Relaxed surfaces of YScRb2S4 (R-3m)

Miller indices refer to the conventional cell with roughly a = 4.0 Å, c = 45.6 Å. A slab's termination, or an adsorbate's site, needn't be the most stable one. Unless it was free, the lattice is the bulk crystal's, which may come from another functional.

A (01-18) slab (8 Rb, 16 S, 4 Sc and 4 Y atoms), relaxed in r2SCAN:
32
Lattice="3.9614 0 0 0 17.7719 0 0 0 25.2927" pbc="T T F"
S 0 7.321 7.829
Rb 1.981 10.047 7.869
Rb 1.981 0.939 7.951
S 0 15.943 8.157
S 0 3.641 8.331
Y 1.981 5.572 8.303
S 0 12.587 8.647
Sc 1.981 14.371 8.696
S 1.981 5.547 10.944
Rb 0 8.221 10.998
Y 0 3.621 11.112
Sc 0 12.489 11.249
S 1.981 14.291 11.159
Rb 0 16.945 11.226
S 1.981 1.773 11.373
S 1.981 10.79 11.409
S 0 3.749 13.92
S 0 12.504 13.883
Sc 1.981 10.805 14.043
Rb 1.981 6.349 14.067
S 0 9.003 14.134
Y 1.981 1.901 14.181
Rb 1.981 15.072 14.294
S 0 17.747 14.348
Sc 0 8.923 16.597
S 1.981 10.707 16.646
S 1.981 1.881 16.962
Y 0 17.722 16.99
S 1.981 7.351 17.135
Rb 0 4.583 17.342
Rb 0 13.247 17.424
S 1.981 15.973 17.464

A (0 1 -1 11) slab (16 Rb, 32 S, 8 Sc and 8 Y atoms), relaxed in r2SCAN with the first 22 atoms held:
64
Lattice="7.9228 0 0 1.9807 19.7581 0 0 0 26.4822" pbc="T T F"
Rb 3.961 13.222 11.82
Rb 7.923 13.222 11.82
S 1.981 15.778 12.448
S 5.942 15.778 12.448
Y 3.961 17.675 12.531
Y 7.923 17.675 12.531
S 1.981 19.571 12.613
S 5.942 19.571 12.613
Rb 1.981 2.37 13.241
Rb 5.942 2.37 13.241
S 3.961 8.474 13.832
S 7.923 8.474 13.832
S 3.961 4.933 13.875
S 7.923 4.933 13.875
Sc 1.981 6.704 13.853
Sc 5.942 6.704 13.853
Rb 1.981 11.037 14.466
Rb 5.942 11.037 14.466
S 3.961 13.594 15.093
S 7.923 13.594 15.093
Y 1.981 15.49 15.176
Y 5.942 15.49 15.176
Rb 5.942 7.11 7.783
S 3.96 9.285 8.702
S 7.925 9.285 8.702
S 3.958 12.68 8.664
S 7.927 12.68 8.665
Sc 1.981 11.01 8.946
Rb 1.981 15.453 8.929
Rb 5.942 15.457 8.927
Sc 5.942 11.041 8.977
S 7.923 18.074 9.735
S 1.981 2 9.83
S 5.942 2.025 9.832
S 3.962 18.067 9.759
Y 3.965 0.206 10.011
Y 7.92 0.206 10.011
Rb 3.916 4.552 10.441
Rb 7.969 4.552 10.441
S 5.942 7.014 11.195
Sc 3.946 8.773 11.239
Sc 7.938 8.773 11.239
S 1.981 7.03 11.266
S 1.981 10.572 11.368
S 5.942 10.569 11.386
S 7.923 17.395 15.237
S 3.961 17.416 15.31
Rb 4.005 0.213 16.034
Rb 7.879 0.213 16.034
Sc 3.958 4.53 16.269
Sc 7.926 4.53 16.269
S 1.98 2.855 16.512
S 5.942 2.878 16.518
S 1.981 6.273 16.483
S 5.942 6.283 16.46
Rb 3.961 8.721 17.439
Rb 7.922 8.722 17.436
Y 3.961 13.095 17.67
Y 7.922 13.13 17.686
S 1.972 11.309 17.825
S 5.95 11.309 17.831
S 1.986 14.987 17.919
S 5.936 14.988 17.919
Rb 3.961 17.211 18.726

A (01-15) slab (16 Rb, 32 S, 8 Sc and 8 Y atoms), relaxed in r2SCAN with the first 22 atoms held:
64
Lattice="7.9228 0 0 1.9807 16.2739 0 0 0 28.7478" pbc="T T F"
S 1.981 8.427 12.476
S 5.942 8.427 12.476
Rb 3.961 5.805 12.714
Rb 7.923 5.805 12.714
S 1.981 3.175 12.948
S 5.942 3.175 12.948
Sc 3.961 1.508 13.544
Sc 7.923 1.508 13.544
S 3.961 16.114 14.139
S 7.923 16.114 14.139
Rb 1.981 13.484 14.374
Rb 5.942 13.484 14.374
S 3.961 10.862 14.611
S 7.923 10.862 14.611
Y 1.981 9.042 15.15
Y 5.942 9.042 15.15
S 3.961 7.222 15.688
S 7.923 7.222 15.688
Rb 1.981 4.6 15.926
Rb 5.942 4.6 15.926
S 3.961 1.97 16.16
S 7.923 1.97 16.16
Rb 5.942 15.453 7.163
S 3.984 13.132 7.974
S 7.901 13.132 7.974
Y 5.942 11.543 8.801
Y 1.981 11.591 8.777
Rb 1.982 6.999 9.207
Rb 5.942 7.005 9.213
S 3.949 9.661 9.188
S 7.936 9.661 9.188
S 3.962 4.276 9.768
S 7.922 4.284 9.769
Sc 1.973 2.81 10.544
Sc 5.949 2.81 10.544
S 3.961 1.058 10.862
S 7.923 1.089 10.934
Rb 3.925 14.755 10.905
Rb 7.959 14.755 10.905
S 1.981 12.078 11.389
S 5.942 12.079 11.4
Y 3.96 10.226 11.89
Y 7.924 10.226 11.89
Sc 1.981 0.351 16.698
Sc 5.941 0.351 16.698
S 1.981 14.875 17.181
S 5.942 14.872 17.198
Rb 3.992 12.138 17.816
Rb 7.892 12.139 17.816
S 5.942 9.491 17.918
S 1.981 9.516 17.974
Y 3.965 7.63 18.282
Y 7.919 7.63 18.282
S 1.981 5.995 19.03
S 5.942 5.993 19.034
S 1.991 0.859 19.226
S 5.932 0.859 19.226
Rb 3.961 3.414 19.5
Rb 7.923 3.408 19.477
Sc 1.981 15.408 19.579
Sc 5.942 15.366 19.609
S 3.94 14.042 20.496
S 7.944 14.043 20.497
Rb 1.981 12.02 21.826

A (01-12) slab (12 Rb, 24 S, 6 Sc and 6 Y atoms), relaxed in r2SCAN:
48
Lattice="7.9228 0 0 0 15.4071 0 0 0 26.1009" pbc="T T F"
Rb 5.946 3.389 7.562
Rb 0 10.749 7.644
S 3.984 1.091 8.588
S 7.898 1.066 8.572
S 5.97 8.535 8.854
S 1.957 8.557 8.862
Y 5.934 15.115 9.734
Y 1.987 15.157 9.706
Sc 0.011 7.37 10.003
Sc 3.952 7.407 9.969
S 0.011 13.314 10.421
S 3.946 13.373 10.48
S 5.933 5.684 10.588
S 1.993 5.758 10.671
Rb 0.054 3.198 11.126
Rb 3.909 3.2 11.138
Rb 2.03 10.822 11.211
Rb 5.887 10.825 11.186
S 1.97 0.688 12.197
S 5.953 0.693 12.199
S 3.974 8.287 12.279
S 7.91 8.293 12.295
Sc 5.941 6.662 13.042
Sc 1.982 6.708 13.059
Y 0 14.389 13.05
Y 3.961 14.389 13.05
S 0.013 5.077 13.806
S 3.948 5.083 13.822
S 1.97 12.678 13.902
S 5.952 12.682 13.904
Rb 2.035 2.546 14.915
Rb 5.892 2.548 14.89
Rb 4.014 10.17 14.962
Rb 7.868 10.172 14.974
S 5.93 7.613 15.429
S 1.99 7.686 15.513
S 3.977 15.404 15.621
S 7.912 0.056 15.68
Sc 3.971 5.963 16.132
Sc 7.912 6 16.098
Y 5.936 13.62 16.395
Y 1.989 13.662 16.367
S 1.953 4.835 17.247
S 5.966 4.813 17.239
S 0.025 12.304 17.529
S 3.939 12.279 17.513
Rb 0 2.621 18.457
Rb 1.976 9.981 18.539
